Relaxed surfaces of LiCoP2O7 (P21)

Miller indices refer to the conventional cell with roughly a = 4.8 Å, b = 8.1 Å, c = 6.9 Å, beta = 109.4°. A slab's termination, or an adsorbate's site, needn't be the most stable one. Unless it was free, the lattice is the bulk crystal's, which may come from another functional.

A (001) slab with H added as an adsorbate (8 Co, 1 H, 8 Li, 56 O and 16 P atoms, net moment 1 μB), relaxed in r2SCAN+U with the first 28 atoms held:
89
Lattice="4.8143 8.01 0 -4.8143 8.01 0 0 0 28.788" pbc="T T F"
O 1.987 4.455 5.809
O 1.991 12.469 5.81
P 1.91 3.752 7.093
P 1.911 11.761 7.091
O -2.074 10.474 7.23
O 2.745 10.475 7.226
O 0.49 3.456 7.585
O 0.49 11.457 7.574
O 2.526 4.763 8.246
O -2.297 4.759 8.25
Co -0.628 2.197 8.396
Co -0.629 10.207 8.396
Li -0.496 6.988 8.847
Li -0.494 14.999 8.845
O -1.619 8.508 9.053
O 3.195 8.508 9.051
O 0.973 1.665 9.604
O 0.973 9.676 9.602
P -1.942 4.55 9.777
O -3.625 7.18 9.812
O 1.188 7.18 9.809
P -1.939 12.563 9.775
P -2.901 8.522 9.884
P 1.913 8.522 9.881
O -1.231 3.208 9.961
O -1.229 11.221 9.96
O -1.018 5.712 10.089
O -1.016 13.724 10.089
O 1.579 4.548 10.58
O 1.579 12.557 10.588
Li 0.451 3.027 11.038
Li 0.449 11.032 11.039
Co 0.528 6.013 11.388
O -2.482 8.76 11.419
O 2.335 8.757 11.414
Co 0.527 14.018 11.393
O -0.472 7.432 12.142
O 4.343 7.427 12.146
O -0.21 4.498 12.468
P -1.915 7.743 12.523
P 2.896 7.736 12.517
O -0.226 12.486 12.456
O -2.782 6.496 12.575
O 2.034 6.489 12.562
O 0.585 2.501 13.735
O 0.584 10.485 13.715
P -0.279 3.747 13.777
O -1.965 8.492 13.834
O 2.838 8.488 13.825
P -0.281 11.732 13.764
O -1.73 3.435 14.127
O -1.726 11.425 14.143
O 0.266 4.765 14.896
Co -2.729 10.014 14.908
Co 2.106 10.012 14.886
O 0.283 12.747 14.87
Li -2.655 7.03 15.235
Li 2.201 7.041 15.28
O 1.041 8.546 15.712
O -3.759 8.561 15.712
O -1.17 9.723 16.206
O 3.653 9.725 16.171
O 3.844 7.218 16.309
P 0.694 4.541 16.43
O -0.98 7.223 16.352
P 0.726 12.51 16.394
P -0.263 0.528 16.494
O 1.441 3.212 16.5
P -0.254 8.558 16.511
O 1.468 11.177 16.46
O -3.161 5.667 16.656
O 1.61 5.715 16.718
O -0.587 4.52 17.268
O -0.526 12.466 17.261
Li -1.675 2.976 17.414
Li -1.696 10.985 17.459
Co 3.225 6.06 17.889
Co -1.607 6.2 17.892
O 0.091 0.763 18.024
O 0.121 8.781 18.044
O -2.742 7.382 18.722
O 2.098 7.557 18.995
O -0.139 6.5 19.07
P -4.154 7.779 19.216
O -0.26 14.582 19.205
P 0.52 7.843 19.314
H 2.642 7.788 19.765
O -4.105 8.599 20.437
O 0.377 8.596 20.547

A (001) slab with H added as an adsorbate (8 Co, 1 H, 8 Li, 56 O and 16 P atoms, net moment 1 μB), relaxed in r2SCAN+U with the first 28 atoms held:
89
Lattice="4.8143 8.01 0 -4.8143 8.01 0 0 0 28.788" pbc="T T F"
O 1.987 4.455 5.809
O 1.991 12.469 5.81
P 1.91 3.752 7.093
P 1.911 11.761 7.091
O -2.074 10.474 7.23
O 2.745 10.475 7.226
O 0.49 3.456 7.585
O 0.49 11.457 7.574
O 2.526 4.763 8.246
O -2.297 4.759 8.25
Co -0.628 2.197 8.396
Co -0.629 10.207 8.396
Li -0.496 6.988 8.847
Li -0.494 14.999 8.845
O -1.619 8.508 9.053
O 3.195 8.508 9.051
O 0.973 1.665 9.604
O 0.973 9.676 9.602
P -1.942 4.55 9.777
O -3.625 7.18 9.812
O 1.188 7.18 9.809
P -1.939 12.563 9.775
P -2.901 8.522 9.884
P 1.913 8.522 9.881
O -1.231 3.208 9.961
O -1.229 11.221 9.96
O -1.018 5.712 10.089
O -1.016 13.724 10.089
O 1.579 4.547 10.577
O 1.579 12.558 10.589
Li 0.452 3.025 11.029
Li 0.45 11.034 11.043
Co 0.524 6.006 11.387
O -2.479 8.758 11.419
O 2.33 8.758 11.416
Co 0.528 14.023 11.394
O 4.341 7.433 12.141
O -0.473 7.423 12.151
O -0.213 4.463 12.437
P -1.917 7.742 12.527
P 2.893 7.734 12.515
O -0.221 12.514 12.483
O -2.785 6.498 12.579
O 2.035 6.483 12.556
O 0.58 2.472 13.727
P -0.289 3.715 13.748
O 0.567 10.504 13.733
O -1.968 8.495 13.837
O 2.83 8.477 13.828
P -0.291 11.753 13.785
O -1.745 3.41 14.086
O -1.74 11.44 14.143
O 0.246 4.739 14.855
Co -2.715 10.021 14.91
Co 2.087 10.017 14.884
O 0.245 12.76 14.917
Li -2.63 7.051 15.256
Li 2.193 7.051 15.252
O -3.746 8.571 15.74
O 1.055 8.563 15.712
O 3.654 9.75 16.134
O -1.153 9.723 16.236
O -0.951 7.218 16.331
P 0.685 4.527 16.385
O 3.859 7.251 16.352
P 0.712 12.528 16.438
P -0.257 0.577 16.497
O 1.446 3.204 16.472
P -0.233 8.551 16.532
O 1.45 11.195 16.487
O 1.601 5.703 16.639
O -3.171 5.685 16.691
O -0.583 4.499 17.233
O -0.527 12.521 17.333
Li -1.672 2.972 17.427
Li -1.695 11.011 17.453
Co -1.612 6.201 17.877
Co 3.165 6.154 17.854
O 0.034 0.871 18.034
O 0.159 8.722 18.057
O -2.746 7.552 18.649
O 2.092 7.345 18.959
O -0.233 6.451 19.097
P -4.026 8.074 19.236
P 0.653 7.71 19.268
O -0.187 14.775 19.393
H 4.006 6.964 20.114
O -4.05 8.906 20.427
O 0.404 8.413 20.538

A (001) slab with H added as an adsorbate (8 Co, 1 H, 8 Li, 56 O and 16 P atoms, net moment 1 μB), relaxed in r2SCAN+U with the first 28 atoms held:
89
Lattice="4.8143 8.01 0 -4.8143 8.01 0 0 0 28.788" pbc="T T F"
O 1.987 4.455 5.809
O 1.991 12.469 5.81
P 1.91 3.752 7.093
P 1.911 11.761 7.091
O -2.074 10.474 7.23
O 2.745 10.475 7.226
O 0.49 3.456 7.585
O 0.49 11.457 7.574
O 2.526 4.763 8.246
O -2.297 4.759 8.25
Co -0.628 2.197 8.396
Co -0.629 10.207 8.396
Li -0.496 6.988 8.847
Li -0.494 14.999 8.845
O -1.619 8.508 9.053
O 3.195 8.508 9.051
O 0.973 1.665 9.604
O 0.973 9.676 9.602
P -1.942 4.55 9.777
O -3.625 7.18 9.812
O 1.188 7.18 9.809
P -1.939 12.563 9.775
P -2.901 8.522 9.884
P 1.913 8.522 9.881
O -1.231 3.208 9.961
O -1.229 11.221 9.96
O -1.018 5.712 10.089
O -1.016 13.724 10.089
O 1.579 4.547 10.577
O 1.579 12.557 10.588
Li 0.451 3.026 11.03
Li 0.451 11.034 11.041
Co 0.526 6.007 11.388
O -2.479 8.758 11.419
O 2.332 8.758 11.416
Co 0.528 14.022 11.394
O 4.342 7.432 12.144
O -0.473 7.425 12.15
O -0.211 4.468 12.444
P -1.917 7.74 12.525
P 2.894 7.735 12.517
O -0.218 12.507 12.476
O -2.784 6.495 12.575
O 2.035 6.485 12.556
O 0.58 2.474 13.73
O 0.574 10.501 13.733
P -0.284 3.721 13.756
O -1.972 8.491 13.836
O 2.833 8.482 13.828
P -0.289 11.747 13.779
O -1.738 3.419 14.104
O -1.738 11.434 14.133
O 0.26 4.743 14.862
Co -2.718 10.019 14.909
Co 2.095 10.016 14.888
O 0.246 12.758 14.908
Li -2.631 7.055 15.251
Li 2.21 7.057 15.282
O 1.058 8.567 15.723
O -3.741 8.574 15.752
O -1.153 9.736 16.213
O 3.657 9.74 16.15
O -0.954 7.23 16.334
O 3.868 7.232 16.338
P 0.7 4.53 16.392
P 0.724 12.534 16.423
P -0.26 0.555 16.498
O 1.456 3.206 16.48
P -0.238 8.566 16.528
O 1.451 11.195 16.483
O 1.622 5.704 16.646
O -3.145 5.682 16.666
O -0.568 4.507 17.241
O -0.506 12.538 17.334
Li -1.668 2.977 17.422
Li -1.673 11.016 17.444
Co 3.169 6.124 17.897
Co -1.596 6.205 17.876
O 0.032 0.83 18.045
O 0.118 8.759 18.058
O -2.774 7.483 18.681
O 2.083 7.408 18.907
O -0.226 6.481 19.098
P -4.051 8.032 19.249
P 0.652 7.752 19.255
O -0.227 14.735 19.413
H 3.991 6.924 20.156
O -4.077 8.855 20.447
O 0.413 8.448 20.531

A (001) slab with H added as an adsorbate (8 Co, 1 H, 8 Li, 56 O and 16 P atoms, net moment 3 μB), relaxed in r2SCAN+U with the first 28 atoms held:
89
Lattice="4.8143 8.01 0 -4.8143 8.01 0 0 0 28.788" pbc="T T F"
O 1.987 4.455 5.809
O 1.991 12.469 5.81
P 1.91 3.752 7.093
P 1.911 11.761 7.091
O -2.074 10.474 7.23
O 2.745 10.475 7.226
O 0.49 3.456 7.585
O 0.49 11.457 7.574
O 2.526 4.763 8.246
O -2.297 4.759 8.25
Co -0.628 2.197 8.396
Co -0.629 10.207 8.396
Li -0.496 6.988 8.847
Li -0.494 14.999 8.845
O -1.619 8.508 9.053
O 3.195 8.508 9.051
O 0.973 1.665 9.604
O 0.973 9.676 9.602
P -1.942 4.55 9.777
O -3.625 7.18 9.812
O 1.188 7.18 9.809
P -1.939 12.563 9.775
P -2.901 8.522 9.884
P 1.913 8.522 9.881
O -1.231 3.208 9.961
O -1.229 11.221 9.96
O -1.018 5.712 10.089
O -1.016 13.724 10.089
O 1.58 4.548 10.581
O 1.579 12.556 10.588
Li 0.451 3.025 11.035
Li 0.451 11.032 11.04
Co 0.528 6.009 11.39
O -2.48 8.758 11.42
O 2.333 8.76 11.414
Co 0.526 14.02 11.392
O -0.472 7.426 12.144
O 4.343 7.432 12.14
O -0.212 4.478 12.46
P -1.916 7.738 12.522
P 2.898 7.742 12.517
O -0.229 12.501 12.462
O -2.783 6.493 12.573
O 2.034 6.495 12.566
O 0.592 2.479 13.728
O 0.596 10.508 13.717
P -0.267 3.729 13.771
O -1.965 8.486 13.834
O 2.85 8.498 13.823
P -0.279 11.747 13.77
O -1.72 11.427 14.149
O -1.714 3.431 14.151
O 0.305 4.746 14.873
Co -2.713 10.006 14.909
Co 2.101 10.013 14.89
O 0.274 12.768 14.88
Li -2.633 7.041 15.245
Li 2.213 7.036 15.284
O -3.745 8.564 15.739
O 1.053 8.553 15.695
O -1.155 9.719 16.213
O 3.648 9.71 16.184
O -0.952 7.215 16.332
O 3.873 7.195 16.291
P 0.725 4.511 16.405
P 0.713 12.542 16.407
P -0.265 0.514 16.486
O 1.457 3.177 16.491
P -0.234 8.552 16.513
O 1.427 11.196 16.484
O -3.15 5.679 16.671
O 1.658 5.676 16.673
O -0.557 4.496 17.236
O -0.547 12.542 17.278
Li -1.686 2.981 17.409
Li -1.669 11.013 17.43
Co 3.167 6.06 17.87
Co -1.571 6.182 17.879
O 0.052 0.734 18.042
O 0.138 8.746 18.04
O -2.779 7.377 18.746
O 2.15 7.382 18.743
O -0.161 6.464 19.066
P 0.739 7.719 19.184
P -4.108 7.88 19.235
O -0.286 14.55 19.28
H 3.971 6.678 20.066
O 0.61 8.406 20.48
O -4.233 8.602 20.489

A (001) slab with H added as an adsorbate (8 Co, 1 H, 8 Li, 56 O and 16 P atoms, net moment 7 μB), relaxed in r2SCAN+U with the first 28 atoms held:
89
Lattice="4.8143 8.01 0 -4.8143 8.01 0 0 0 28.788" pbc="T T F"
O 1.987 4.455 5.809
O 1.991 12.469 5.81
P 1.91 3.752 7.093
P 1.911 11.761 7.091
O -2.074 10.474 7.23
O 2.745 10.475 7.226
O 0.49 3.456 7.585
O 0.49 11.457 7.574
O 2.526 4.763 8.246
O -2.297 4.759 8.25
Co -0.628 2.197 8.396
Co -0.629 10.207 8.396
Li -0.496 6.988 8.847
Li -0.494 14.999 8.845
O -1.619 8.508 9.053
O 3.195 8.508 9.051
O 0.973 1.665 9.604
O 0.973 9.676 9.602
P -1.942 4.55 9.777
O -3.625 7.18 9.812
O 1.188 7.18 9.809
P -1.939 12.563 9.775
P -2.901 8.522 9.884
P 1.913 8.522 9.881
O -1.231 3.208 9.961
O -1.229 11.221 9.96
O -1.018 5.712 10.089
O -1.016 13.724 10.089
O 1.573 4.554 10.569
O 1.572 12.562 10.58
Li 0.432 3.045 10.999
Li 0.429 11.045 11.023
Co 0.535 6.017 11.39
O -2.483 8.761 11.416
O 2.331 8.76 11.414
Co 0.529 14.025 11.39
O -0.471 7.433 12.136
O 4.347 7.434 12.127
O -0.184 4.494 12.484
P -1.914 7.743 12.525
P 2.904 7.742 12.522
O -0.247 12.5 12.47
O -2.779 6.494 12.569
O 2.043 6.489 12.556
O 0.54 2.52 13.837
P -0.306 3.793 13.815
O -1.97 8.49 13.83
O 2.854 8.48 13.829
O 0.51 10.515 13.786
P -0.341 11.767 13.785
O -1.774 3.542 14.129
O -1.822 11.501 14.11
O 0.257 4.83 14.911
Co -2.756 10.082 14.894
Co 2.07 10.082 14.882
O 0.192 12.799 14.893
Li -2.712 7.103 15.158
Li 2.151 7.131 15.19
O 0.988 8.618 15.674
O -3.79 8.654 15.692
O -1.241 9.827 16.141
O 3.608 9.841 16.165
O -1.028 7.312 16.296
O 3.825 7.335 16.324
P -0.323 8.65 16.433
P 0.633 12.62 16.43
P -0.287 0.669 16.484
P 0.657 4.631 16.457
O 1.388 3.312 16.581
O -3.269 5.805 16.647
O 1.362 11.302 16.578
O 1.561 5.825 16.739
O -0.647 4.628 17.263
O -0.649 12.645 17.271
Li -1.752 3.098 17.392
Li -1.745 11.127 17.382
Co -1.699 6.272 17.823
Co 3.166 6.326 17.876
O 0.057 0.897 18.018
O 0.012 8.882 17.991
O -2.758 7.562 18.748
O 2.087 7.686 18.809
O -0.218 6.617 19.109
P 0.624 7.856 19.08
O -0.226 14.647 19.08
P -4.177 7.91 19.187
O 0.491 8.686 20.407
O -4.266 8.635 20.466
H -0.385 8.617 20.807

A (001) slab with H added as an adsorbate (8 Co, 1 H, 8 Li, 56 O and 16 P atoms, net moment 1 μB), relaxed in r2SCAN+U with the first 28 atoms held:
89
Lattice="4.8143 8.01 0 -4.8143 8.01 0 0 0 28.788" pbc="T T F"
O 1.987 4.455 5.809
O 1.991 12.469 5.81
P 1.91 3.752 7.093
P 1.911 11.761 7.091
O -2.074 10.474 7.23
O 2.745 10.475 7.226
O 0.49 3.456 7.585
O 0.49 11.457 7.574
O 2.526 4.763 8.246
O -2.297 4.759 8.25
Co -0.628 2.197 8.396
Co -0.629 10.207 8.396
Li -0.496 6.988 8.847
Li -0.494 14.999 8.845
O -1.619 8.508 9.053
O 3.195 8.508 9.051
O 0.973 1.665 9.604
O 0.973 9.676 9.602
P -1.942 4.55 9.777
O -3.625 7.18 9.812
O 1.188 7.18 9.809
P -1.939 12.563 9.775
P -2.901 8.522 9.884
P 1.913 8.522 9.881
O -1.231 3.208 9.961
O -1.229 11.221 9.96
O -1.018 5.712 10.089
O -1.016 13.724 10.089
O 1.58 4.549 10.582
O 1.578 12.556 10.585
Li 0.45 3.026 11.039
Li 0.45 11.034 11.034
Co 0.527 6.012 11.39
O -2.482 8.759 11.419
O 2.334 8.757 11.416
Co 0.525 14.018 11.391
O -0.473 7.43 12.144
O 4.341 7.426 12.149
O -0.218 4.493 12.466
P -1.919 7.737 12.52
P 2.896 7.739 12.522
O -0.217 12.483 12.453
O -2.781 6.488 12.564
O 2.031 6.492 12.569
O 0.576 2.492 13.728
O 0.588 10.488 13.726
P -0.278 3.746 13.777
O -1.977 8.483 13.832
O 2.839 8.49 13.832
P -0.283 11.731 13.761
O -1.726 3.44 14.148
O -1.733 11.414 14.111
O 0.285 4.764 14.885
Co -2.728 10.012 14.892
Co 2.103 10.021 14.901
O 0.252 12.749 14.876
Li -2.637 7.034 15.258
Li 2.194 7.041 15.27
O -3.756 8.561 15.724
O 1.063 8.56 15.737
O -1.161 9.73 16.183
O 3.654 9.722 16.195
O -0.961 7.222 16.32
O 3.862 7.219 16.337
P 0.705 4.523 16.42
P 0.696 12.526 16.405
P -0.247 0.544 16.52
O 1.451 3.192 16.472
P -0.26 8.553 16.492
O 1.441 11.193 16.476
O -3.194 5.683 16.663
O 1.626 5.689 16.722
O -0.568 4.481 17.258
O -0.564 12.501 17.262
Li -1.692 2.979 17.424
Li -1.697 11.017 17.391
Co -1.619 6.149 17.877
Co 3.221 6.187 17.907
O 0.107 0.765 18.052
O 0.065 8.767 18.051
O -2.71 7.432 18.81
O 2.162 7.595 18.82
P 0.706 7.733 19.126
O -0.173 14.519 19.136
O -0.125 6.49 19.155
P -4.129 7.779 19.229
O -4.23 8.521 20.501
O 0.577 8.556 20.459
H -0.278 8.432 20.89

A (001) slab (8 Co, 8 Li, 56 O and 16 P atoms), relaxed in r2SCAN+U with the first 28 atoms held:
88
Lattice="4.8143 8.01 0 -4.8143 8.01 0 0 0 28.788" pbc="T T F"
O 1.987 4.455 5.809
O 1.991 12.469 5.81
P 1.91 3.752 7.093
P 1.911 11.761 7.091
O -2.074 10.474 7.23
O 2.745 10.475 7.226
O 0.49 3.456 7.585
O 0.49 11.457 7.574
O 2.526 4.763 8.246
O -2.297 4.759 8.25
Co -0.628 2.197 8.396
Co -0.629 10.207 8.396
Li -0.496 6.988 8.847
Li -0.494 14.999 8.845
O -1.619 8.508 9.053
O 3.195 8.508 9.051
O 0.973 1.665 9.604
O 0.973 9.676 9.602
P -1.942 4.55 9.777
O -3.625 7.18 9.812
O 1.188 7.18 9.809
P -1.939 12.563 9.775
P -2.901 8.522 9.884
P 1.913 8.522 9.881
O -1.231 3.208 9.961
O -1.229 11.221 9.96
O -1.018 5.712 10.089
O -1.016 13.724 10.089
O 1.58 4.548 10.581
O 1.579 12.557 10.587
Li 0.451 3.023 11.038
Li 0.45 11.032 11.039
Co 0.526 6.009 11.389
O -2.481 8.76 11.419
O 2.333 8.758 11.416
Co 0.526 14.02 11.392
O -0.472 7.429 12.142
O 4.341 7.429 12.146
O -0.225 4.486 12.457
P -1.916 7.74 12.521
P 2.896 7.739 12.521
O -0.222 12.495 12.458
O -2.782 6.493 12.57
O 2.031 6.492 12.568
O 0.589 2.489 13.714
O 0.589 10.498 13.719
P -0.277 3.735 13.766
O -1.968 8.489 13.831
O 2.84 8.488 13.832
P -0.276 11.745 13.768
O -1.721 3.424 14.145
O -1.722 11.436 14.14
O 0.288 4.752 14.871
Co -2.719 10.015 14.894
Co 2.095 10.015 14.899
O 0.289 12.762 14.872
Li -2.645 7.026 15.249
Li 2.17 7.03 15.251
O -3.77 8.553 15.701
O 1.043 8.553 15.71
O -1.175 9.724 16.188
O 3.64 9.716 16.197
O -0.967 7.219 16.329
O 3.857 7.211 16.323
P 0.709 4.515 16.406
P 0.709 12.526 16.408
P -0.251 0.544 16.509
O 1.433 3.173 16.477
P -0.257 8.561 16.51
O 1.435 11.184 16.48
O -3.165 5.67 16.687
O 1.648 5.669 16.686
O -0.573 4.503 17.239
O -0.573 12.512 17.239
Li -1.696 2.978 17.445
Li -1.696 10.99 17.444
Co -1.56 6.201 17.894
Co 3.246 6.204 17.889
O 0.104 0.752 18.037
O 0.08 8.778 18.042
O -2.688 7.444 18.72
O 2.13 7.487 18.678
O -0.113 6.479 19.057
O -0.136 14.484 19.069
P -4.108 7.754 19.197
P 0.715 7.77 19.186
O -4.19 8.465 20.478
O 0.642 8.467 20.475
